Relaxed structures from a DFT study of these cases:
- Ir (Fm-3m)
- pseudomorphic Ir on Pt(110)

They can include metastable forms and reference structures, such as a clean host or a free molecule. Learned potentials proposed many of the starting structures, and made any amorphous part.

Whole layers (IrPt11, net moment 0.4 μB), relaxed in r2SCAN+rVV10 with the first 3 atoms held:
12
Lattice="2.7759 0 0 0 3.9257 0 0 0 35.9" pbc="T T F"
Pt 0 0 2
Pt 1.388 1.963 3.388
Pt 0 0 4.776
Pt 1.389 1.963 6.177
Pt 0.001 0 7.551
Pt 1.39 1.963 8.957
Pt 0.002 0 10.322
Pt 1.391 1.963 11.729
Pt 0.003 0 13.114
Pt 1.392 1.963 14.458
Pt 0.005 0 16.087
Ir 1.393 1.963 17.064

Whole layers (IrPt11), relaxed in PBEsol with the first 3 atoms held:
12
Lattice="2.7707 0 0 0 3.9184 0 0 0 35.8332" pbc="T T F"
Pt 0 0 1.996
Pt 1.385 1.959 3.382
Pt 0 0 4.767
Pt 1.386 1.959 6.161
Pt 0 0 7.534
Pt 1.386 1.959 8.934
Pt 0 0 10.298
Pt 1.386 1.959 11.698
Pt 0 0 13.084
Pt 1.386 1.959 14.422
Pt 0.002 0 16.048
Ir 1.387 1.959 17.023

Whole layers (IrPt11), relaxed in rev-vdW-DF2 with the first 3 atoms held:
12
Lattice="2.7964 0 0 0 3.9547 0 0 0 36.1653" pbc="T T F"
Pt 0 0 2.015
Pt 1.398 1.977 3.413
Pt 0 0 4.811
Pt 1.399 1.977 6.22
Pt 0.001 0 7.604
Pt 1.4 1.977 9.019
Pt 0.002 0 10.394
Pt 1.401 1.977 11.808
Pt 0.003 0 13.206
Pt 1.401 1.977 14.556
Pt 0.004 0 16.211
Ir 1.402 1.977 17.18

Whole layers (IrPt11), relaxed in RPBE with the first 3 atoms held:
12
Lattice="2.8235 0 0 0 3.993 0 0 0 36.5153" pbc="T T F"
Pt 0 0 2.034
Pt 1.412 1.997 3.446
Pt 0 0 4.858
Pt 1.413 1.997 6.282
Pt 0.003 0 7.679
Pt 1.417 1.997 9.109
Pt 0.007 0 10.496
Pt 1.42 1.997 11.928
Pt 0.01 0 13.337
Pt 1.422 1.997 14.699
Pt 0.012 0 16.405
Ir 1.424 1.997 17.339

Whole layers (Ir2Pt11), relaxed in PBEsol with the first 3 atoms held:
13
Lattice="2.7707 0 0 0 3.9184 0 0 0 35.8332" pbc="T T F"
Pt 0 0 1.996
Pt 1.385 1.959 3.382
Pt 0 0 4.767
Pt 1.385 1.959 6.162
Pt 2.77 0 7.537
Pt 1.385 1.959 8.929
Pt 2.77 0 10.311
Pt 1.384 1.959 11.689
Pt 2.769 0 13.077
Pt 1.384 1.959 14.467
Pt 2.769 0 15.796
Ir 1.383 1.959 17.379
Ir 2.768 0 18.377

Whole layers (Ir2Pt11), relaxed in rev-vdW-DF2 with the first 3 atoms held:
13
Lattice="2.7964 0 0 0 3.9547 0 0 0 36.1653" pbc="T T F"
Pt 0 0 2.015
Pt 1.398 1.977 3.413
Pt 0 0 4.811
Pt 1.398 1.977 6.222
Pt 0 0 7.607
Pt 1.398 1.977 9.013
Pt 0 0 10.408
Pt 1.398 1.977 11.797
Pt 0 0 13.2
Pt 1.398 1.977 14.601
Pt 0 0 15.941
Ir 1.398 1.977 17.549
Ir 2.796 0 18.544

Whole layers (Ir2Pt11), relaxed in RPBE with the first 3 atoms held:
13
Lattice="2.8235 0 0 0 3.993 0 0 0 36.5153" pbc="T T F"
Pt 0 0 2.034
Pt 1.412 1.997 3.446
Pt 0 0 4.858
Pt 1.411 1.997 6.284
Pt 2.823 0 7.68
Pt 1.411 1.997 9.102
Pt 2.822 0 10.51
Pt 1.411 1.997 11.912
Pt 2.822 0 13.331
Pt 1.41 1.997 14.742
Pt 2.821 0 16.095
Ir 1.409 1.997 17.739
Ir 2.821 0 18.713

Whole layers (Ir2Pt11, net moment 2.5 μB), relaxed in r2SCAN+rVV10 with the first 3 atoms held:
13
Lattice="2.7759 0 0 0 3.9257 0 0 0 35.9" pbc="T T F"
Pt 0 0 2
Pt 1.388 1.963 3.388
Pt 0 0 4.776
Pt 1.388 1.963 6.181
Pt 2.775 0 7.555
Pt 1.387 1.963 8.954
Pt 2.775 0 10.339
Pt 1.387 1.963 11.722
Pt 2.775 0 13.116
Pt 1.387 1.963 14.507
Pt 2.775 0 15.845
Ir 1.388 1.963 17.44
Ir 0 0 18.433

Whole layers (Ir2Pt11, net moment 1.3 μB), relaxed in r2SCAN+rVV10 with the first 3 atoms held:
13
Lattice="2.7759 0 0 0 3.9257 0 0 0 35.9" pbc="T T F"
Pt 0 0 2
Pt 1.388 1.963 3.388
Pt 0 0 4.776
Pt 1.389 1.963 6.176
Pt 0.001 0 7.556
Pt 1.39 1.963 8.951
Pt 0.003 0 10.332
Pt 1.391 1.963 11.724
Pt 0.003 0 13.11
Pt 1.392 1.963 14.501
Pt 0.005 0 15.941
Ir 1.393 1.963 17.252
Ir 1.393 0 18.683

Whole layers (Ir3Pt11), relaxed in PBEsol with the first 3 atoms held:
14
Lattice="2.7707 0 0 0 3.9184 0 0 0 35.8332" pbc="T T F"
Pt 0 0 1.996
Pt 1.385 1.959 3.382
Pt 0 0 4.767
Pt 1.385 1.959 6.161
Pt 2.77 0 7.541
Pt 1.385 1.96 8.931
Pt 2.77 0 10.315
Pt 1.384 1.96 11.708
Pt 2.769 0.001 13.085
Pt 1.383 1.96 14.491
Pt 2.768 0.001 15.869
Ir 1.383 1.96 17.201
Ir 2.768 0.001 18.611
Ir 1.383 1.96 19.74

Whole layers (Ir3Pt11), relaxed in rev-vdW-DF2 with the first 3 atoms held:
14
Lattice="2.7964 0 0 0 3.9547 0 0 0 36.1653" pbc="T T F"
Pt 0 0 2.015
Pt 1.398 1.977 3.413
Pt 0 0 4.811
Pt 1.397 1.977 6.22
Pt 2.795 0 7.612
Pt 1.395 1.977 9.015
Pt 2.793 0 10.412
Pt 1.394 1.977 11.817
Pt 2.792 0 13.207
Pt 1.394 1.977 14.627
Pt 2.792 0 16.016
Ir 1.395 1.977 17.359
Ir 2.794 0 18.781
Ir 1.396 1.977 19.917

Whole layers (Ir3Pt11), relaxed in RPBE with the first 3 atoms held:
14
Lattice="2.8235 0 0 0 3.993 0 0 0 36.5153" pbc="T T F"
Pt 0 0 2.034
Pt 1.412 1.997 3.446
Pt 0 0 4.858
Pt 1.412 1.997 6.282
Pt 0.001 0 7.685
Pt 1.414 1.997 9.102
Pt 0.002 0 10.514
Pt 1.414 1.997 11.932
Pt 0.002 0 13.336
Pt 1.414 1.997 14.771
Pt 0.001 0 16.174
Ir 1.412 1.997 17.521
Ir 0 0 18.966
Ir 1.412 1.997 20.09

Whole layers (Ir3Pt11, net moment 0.1 μB), relaxed in r2SCAN+rVV10 with the first 3 atoms held:
14
Lattice="2.7759 0 0 0 3.9257 0 0 0 35.9" pbc="T T F"
Pt 0 0 2
Pt 1.388 1.963 3.388
Pt 0 0 4.776
Pt 1.388 1.963 6.179
Pt 0 0 7.558
Pt 1.388 1.963 8.956
Pt 0 0 10.335
Pt 1.388 1.963 11.737
Pt 0 0 13.112
Pt 1.388 1.963 14.516
Pt 0 0 15.949
Ir 1.388 1.963 17.166
Ir 1.388 0 18.793
Ir 1.388 1.963 20.232

Whole layers (Ir3Pt11, net moment 1 μB), relaxed in r2SCAN+rVV10 with the first 3 atoms held:
14
Lattice="2.7759 0 0 0 3.9257 0 0 0 35.9" pbc="T T F"
Pt 0 0 2
Pt 1.388 1.963 3.388
Pt 0 0 4.776
Pt 1.389 1.963 6.176
Pt 0 0 7.559
Pt 1.387 1.963 8.952
Pt 2.773 0 10.34
Pt 1.386 1.963 11.735
Pt 0.002 0 13.116
Pt 1.394 1.963 14.527
Pt 0.007 0 15.906
Ir 1.394 1.963 17.246
Ir 0.006 0 18.651
Ir 1.395 1.963 19.786

Whole layers (Ir3Pt11, net moment 1 μB), relaxed in r2SCAN+rVV10 with the first 3 atoms held:
14
Lattice="2.7759 0 0 0 3.9257 0 0 0 35.9" pbc="T T F"
Pt 0 0 2
Pt 1.388 1.963 3.388
Pt 0 0 4.776
Pt 1.388 1.963 6.175
Pt 0 0 7.547
Pt 1.388 1.963 8.945
Pt 0 0 10.318
Pt 1.388 1.963 11.713
Pt 0 0 13.096
Pt 1.388 1.963 14.513
Pt 0 0 15.851
Ir 0 1.963 17.549
Ir 1.388 0 18.625
Ir 1.388 1.963 20.051

Whole layers (Ir3Pt11, net moment 3.4 μB), relaxed in r2SCAN+rVV10 with the first 3 atoms held:
14
Lattice="2.7759 0 0 0 3.9257 0 0 0 35.9" pbc="T T F"
Pt 0 0 2
Pt 1.388 1.963 3.388
Pt 0 0 4.776
Pt 1.388 1.963 6.179
Pt 0 0 7.552
Pt 1.388 1.963 8.95
Pt 0 0 10.329
Pt 1.388 1.963 11.721
Pt 0 0 13.099
Pt 1.388 1.963 14.537
Pt 0 0 15.835
Ir 0 1.963 17.441
Ir 0 0 19.148
Ir 1.388 1.963 19.914

Whole layers (Ir3Pt11, net moment 0.9 μB), relaxed in r2SCAN+rVV10 with the first 3 atoms held:
14
Lattice="2.7759 0 0 0 3.9257 0 0 0 35.9" pbc="T T F"
Pt 0 0 2
Pt 1.388 1.963 3.388
Pt 0 0 4.776
Pt 1.388 1.963 6.176
Pt 2.776 0 7.553
Pt 1.388 1.963 8.953
Pt 2.775 0 10.328
Pt 1.387 1.963 11.728
Pt 2.775 0 13.102
Pt 1.387 1.963 14.504
Pt 2.775 0 15.864
Ir 1.387 1.963 17.297
Ir 2.775 0 18.508
Ir 2.775 1.963 19.967

Whole layers (IrPt11), relaxed in r2SCAN+rVV10 with the first 3 atoms held:
12
Lattice="2.7759 0 0 0 3.9257 0 0 0 35.9" pbc="T T F"
Pt 0 0 2
Pt 1.388 1.963 3.388
Pt 0 0 4.776
Pt 1.39 1.963 6.177
Pt 0.004 3.925 7.551
Pt 1.394 1.962 8.952
Pt 0.007 3.925 10.318
Pt 1.396 1.962 11.707
Pt 0.008 3.925 13.103
Pt 1.396 1.962 14.448
Ir 0.008 3.925 15.91
Pt 1.396 1.962 17.09

Whole layers (IrPt11), relaxed in PBEsol with the first 3 atoms held:
12
Lattice="2.7707 0 0 0 3.9184 0 0 0 35.8332" pbc="T T F"
Pt 0 0 1.996
Pt 1.385 1.959 3.382
Pt 0 0 4.767
Pt 1.387 1.959 6.162
Pt 0.003 0 7.534
Pt 1.39 1.959 8.929
Pt 0.006 0 10.295
Pt 1.392 1.959 11.679
Pt 0.007 3.918 13.073
Pt 1.393 1.959 14.414
Ir 0.008 3.918 15.872
Pt 1.393 1.959 17.048

Whole layers (IrPt11), relaxed in rev-vdW-DF2 with the first 3 atoms held:
12
Lattice="2.7964 0 0 0 3.9547 0 0 0 36.1653" pbc="T T F"
Pt 0 0 2.015
Pt 1.398 1.977 3.413
Pt 0 0 4.811
Pt 1.398 1.977 6.221
Pt 0.001 0 7.604
Pt 1.4 1.977 9.014
Pt 0.002 0 10.392
Pt 1.401 1.977 11.789
Pt 0.003 0 13.195
Pt 1.401 1.977 14.549
Ir 0.002 0 16.019
Pt 1.4 1.977 17.21

Whole layers (IrPt11), relaxed in RPBE with the first 3 atoms held:
12
Lattice="2.8235 0 0 0 3.993 0 0 0 36.5153" pbc="T T F"
Pt 0 0 2.034
Pt 1.412 1.997 3.446
Pt 0 0 4.858
Pt 1.412 1.997 6.282
Pt 0 0 7.678
Pt 1.413 1.996 9.103
Pt 0.001 0 10.492
Pt 1.413 1.996 11.903
Pt 0.001 0 13.323
Pt 1.413 1.996 14.687
Ir 0.001 0 16.176
Pt 1.412 1.996 17.365
